Relaxed structures from a DFT study of InMe3 adsorbed on Si(100)-(2×1), with one H on each dimer atom

They can include metastable forms and reference structures, such as a clean host or a free molecule. Learned potentials proposed many of the starting structures, and made any amorphous part.

A slab (C3H33InSi56), relaxed in r2SCAN+rVV10 with the first 32 atoms held:
93
Lattice="10.8715 0 0 0 10.8715 0 0 0 31" pbc="T T F"
H 0.806 0.806 5.006
H 6.239 0.804 5
H 1.912 1.912 5.006
H 7.35 1.914 5
H 3.524 3.524 5.006
H 8.957 3.522 5
H 4.63 4.63 5.006
H 10.068 4.632 5
H 0.804 6.239 5
H 6.242 6.242 5.006
H 7.348 7.348 5.006
H 1.914 7.35 5
H 3.522 8.957 5
H 8.959 8.959 5.006
H 4.632 10.068 5
H 10.066 10.066 5.006
Si 0 0 5.928
Si 5.436 0 5.928
Si 2.718 2.718 5.928
Si 8.154 2.718 5.928
Si 0 5.436 5.928
Si 5.436 5.436 5.928
Si 2.718 8.154 5.928
Si 8.154 8.154 5.928
Si 4.077 1.359 7.287
Si 9.513 1.359 7.287
Si 1.359 4.077 7.287
Si 6.795 4.077 7.287
Si 4.077 6.795 7.287
Si 9.513 6.795 7.287
Si 1.359 9.513 7.287
Si 6.795 9.513 7.287
Si 8.131 0.024 8.644
Si 5.46 2.696 8.644
Si 10.848 2.74 8.643
Si 8.175 5.413 8.643
Si 2.696 5.461 8.644
Si 0.025 8.132 8.644
Si 5.412 8.176 8.644
Si 2.742 10.846 8.642
Si 1.356 1.353 9.913
Si 4.08 4.08 9.918
Si 6.793 6.794 9.919
Si 9.515 9.515 9.918
Si 6.794 1.359 10.085
Si 9.509 4.076 10.081
Si 1.364 6.8 10.085
Si 4.076 9.511 10.086
Si 2.72 2.711 11.219
Si 5.436 5.436 11.243
Si 8.154 8.155 11.228
Si 0.003 10.869 11.24
Si 8.153 2.717 11.486
Si 10.868 5.442 11.472
Si 2.717 8.159 11.497
Si 5.436 10.869 11.485
Si 9.588 1.282 12.727
Si 3.995 1.432 12.718
Si 1.422 3.992 12.695
Si 6.723 4.154 12.733
Si 4.162 6.732 12.74
Si 9.438 6.875 12.717
Si 6.874 9.433 12.723
Si 1.284 9.594 12.745
Si 0.504 2.22 13.941
Si 4.933 3.211 13.942
Si 3.227 4.905 13.89
Si 7.664 5.941 13.948
Si 10.36 8.658 13.95
Si 8.66 10.363 13.945
Si 2.208 0.522 13.954
Si 5.963 7.645 13.959
H 0.131 2.619 15.331
H 5.28 2.84 15.345
H 2.764 5.23 15.286
H 8.062 5.565 15.335
H 10.718 8.264 15.343
H 8.277 10.741 15.338
H 2.59 0.176 15.351
H 5.606 8.031 15.352
H 2.792 8.266 15.356
H 5.649 5.334 16.367
C 2.857 8.306 16.448
H 3.671 8.985 16.706
H 1.919 8.715 16.824
In 3.226 6.303 17.221
C 5.274 5.582 17.363
H 0.642 5.4 17.53
H 5.927 6.354 17.774
H 1.759 4.083 17.945
H 5.346 4.688 17.983
C 1.573 5.154 18.041
H 1.451 5.383 19.101

A slab (C3H33InSi56), relaxed in r2SCAN+rVV10 with the first 32 atoms held:
93
Lattice="10.8715 0 0 0 10.8715 0 0 0 31" pbc="T T F"
H 0.806 0.806 5.006
H 6.239 0.804 5
H 1.912 1.912 5.006
H 7.35 1.914 5
H 3.524 3.524 5.006
H 8.957 3.522 5
H 4.63 4.63 5.006
H 10.068 4.632 5
H 0.804 6.239 5
H 6.242 6.242 5.006
H 7.348 7.348 5.006
H 1.914 7.35 5
H 3.522 8.957 5
H 8.959 8.959 5.006
H 4.632 10.068 5
H 10.066 10.066 5.006
Si 0 0 5.928
Si 5.436 0 5.928
Si 2.718 2.718 5.928
Si 8.154 2.718 5.928
Si 0 5.436 5.928
Si 5.436 5.436 5.928
Si 2.718 8.154 5.928
Si 8.154 8.154 5.928
Si 4.077 1.359 7.287
Si 9.513 1.359 7.287
Si 1.359 4.077 7.287
Si 6.795 4.077 7.287
Si 4.077 6.795 7.287
Si 9.513 6.795 7.287
Si 1.359 9.513 7.287
Si 6.795 9.513 7.287
Si 8.131 0.023 8.644
Si 5.459 2.696 8.643
Si 10.848 2.742 8.644
Si 8.177 5.413 8.642
Si 2.694 5.46 8.645
Si 0.024 8.13 8.645
Si 5.412 8.178 8.644
Si 2.741 10.848 8.643
Si 1.362 1.361 9.915
Si 4.077 4.078 9.917
Si 6.794 6.793 9.915
Si 9.513 9.512 9.919
Si 6.795 1.36 10.084
Si 9.513 4.08 10.084
Si 1.358 6.796 10.088
Si 4.074 9.512 10.084
Si 0.005 0 11.231
Si 2.719 2.719 11.233
Si 5.435 5.436 11.233
Si 8.155 8.148 11.231
Si 5.43 0.003 11.482
Si 8.151 2.724 11.482
Si 0 5.437 11.49
Si 2.718 8.155 11.49
Si 9.599 1.296 12.715
Si 3.999 1.439 12.728
Si 1.438 4 12.727
Si 6.716 4.156 12.727
Si 4.155 6.718 12.727
Si 9.432 6.87 12.733
Si 6.858 9.426 12.713
Si 1.284 9.595 12.732
Si 3.227 4.928 13.947
Si 8.664 10.36 13.891
Si 2.215 0.511 13.955
Si 0.51 2.215 13.953
Si 4.931 3.225 13.95
Si 7.644 5.939 13.955
Si 5.942 7.644 13.953
Si 10.368 8.659 13.95
H 2.603 0.132 15.344
H 0.118 2.605 15.338
H 5.309 2.845 15.343
H 2.846 5.309 15.339
H 8.023 5.548 15.344
H 5.553 8.037 15.338
H 8.226 10.795 15.265
H 10.733 8.297 15.351
H 8.415 7.866 16.547
H 0.237 10.727 16.521
H 6.068 0.759 17.256
H 7.297 2.037 17.369
C 10.647 0.155 17.466
C 8.06 8.33 17.471
In 8.548 10.451 17.482
H 10.775 1.23 17.588
H 6.988 8.156 17.558
C 6.986 1.067 17.759
H 8.566 7.826 18.297
H 0.315 10.514 18.265
H 6.765 1.182 18.822

A slab (C3H33InSi56), relaxed in r2SCAN+rVV10 with the first 32 atoms held:
93
Lattice="10.8715 0 0 0 10.8715 0 0 0 31" pbc="T T F"
H 0.806 0.806 5.006
H 6.239 0.804 5
H 1.912 1.912 5.006
H 7.35 1.914 5
H 3.524 3.524 5.006
H 8.957 3.522 5
H 4.63 4.63 5.006
H 10.068 4.632 5
H 0.804 6.239 5
H 6.242 6.242 5.006
H 7.348 7.348 5.006
H 1.914 7.35 5
H 3.522 8.957 5
H 8.959 8.959 5.006
H 4.632 10.068 5
H 10.066 10.066 5.006
Si 0 0 5.928
Si 5.436 0 5.928
Si 2.718 2.718 5.928
Si 8.154 2.718 5.928
Si 0 5.436 5.928
Si 5.436 5.436 5.928
Si 2.718 8.154 5.928
Si 8.154 8.154 5.928
Si 4.077 1.359 7.287
Si 9.513 1.359 7.287
Si 1.359 4.077 7.287
Si 6.795 4.077 7.287
Si 4.077 6.795 7.287
Si 9.513 6.795 7.287
Si 1.359 9.513 7.287
Si 6.795 9.513 7.287
Si 8.139 0.005 8.645
Si 5.451 2.716 8.64
Si 10.843 2.747 8.639
Si 2.714 5.451 8.645
Si 0.002 8.138 8.64
Si 5.417 8.173 8.646
Si 2.752 10.838 8.642
Si 8.171 5.419 8.653
Si 1.361 1.357 9.889
Si 6.79 6.8 9.944
Si 6.801 1.371 10.034
Si 4.11 4.107 9.963
Si 1.348 6.789 10.035
Si 9.483 9.479 9.963
Si 9.508 4.082 10.086
Si 4.09 9.5 10.091
Si 0.001 0.003 11.206
Si 2.715 2.717 11.207
Si 5.464 5.481 11.326
Si 8.109 8.126 11.326
Si 5.47 0.026 11.443
Si 2.693 8.12 11.444
Si 8.138 2.704 11.46
Si 0.014 5.451 11.46
Si 9.613 1.303 12.693
Si 4.005 1.427 12.677
Si 1.415 3.977 12.694
Si 1.291 9.585 12.677
Si 6.743 4.124 12.76
Si 4.047 6.681 12.764
Si 9.466 6.846 12.761
Si 6.909 9.543 12.763
Si 2.218 0.5 13.898
Si 0.518 2.2 13.914
Si 4.912 3.19 13.93
Si 3.17 4.861 13.942
Si 10.4 8.678 13.93
Si 8.728 10.42 13.942
Si 8.269 5.32 14.111
In 5.182 8.408 14.271
H 9.314 4.275 14.376
H 2.588 0.129 15.296
H 0.164 2.554 15.321
H 5.254 2.742 15.313
H 2.776 5.214 15.34
H 10.848 8.336 15.313
H 8.374 10.813 15.34
H 5.133 6.037 16.013
H 7.563 8.455 16.017
Si 7.631 5.956 16.307
C 4.573 9.02 16.254
H 3.512 8.818 16.397
H 4.768 10.083 16.391
H 5.652 4.504 16.695
C 5.839 5.578 16.709
C 8.018 7.745 16.712
H 9.093 7.926 16.699
H 5.148 8.453 16.986
H 8.48 5.1 17.184
H 5.602 5.95 17.709
H 7.647 7.982 17.712

The free adsorbate (C3H9In), relaxed in r2SCAN+rVV10:
13
C3H9In
In -0.017 0.016 -0.002
C -1.286 1.275 1.225
H -2.341 1.065 1.052
H -1.094 2.332 1.042
H -1.073 1.073 2.277
C -0.683 -1.954 -0.617
H -1.623 -2.23 -0.141
H 0.073 -2.701 -0.367
H -0.821 -1.979 -1.7
C 1.954 0.694 -0.605
H 1.992 0.812 -1.69
H 2.214 1.646 -0.143
H 2.705 -0.048 -0.332
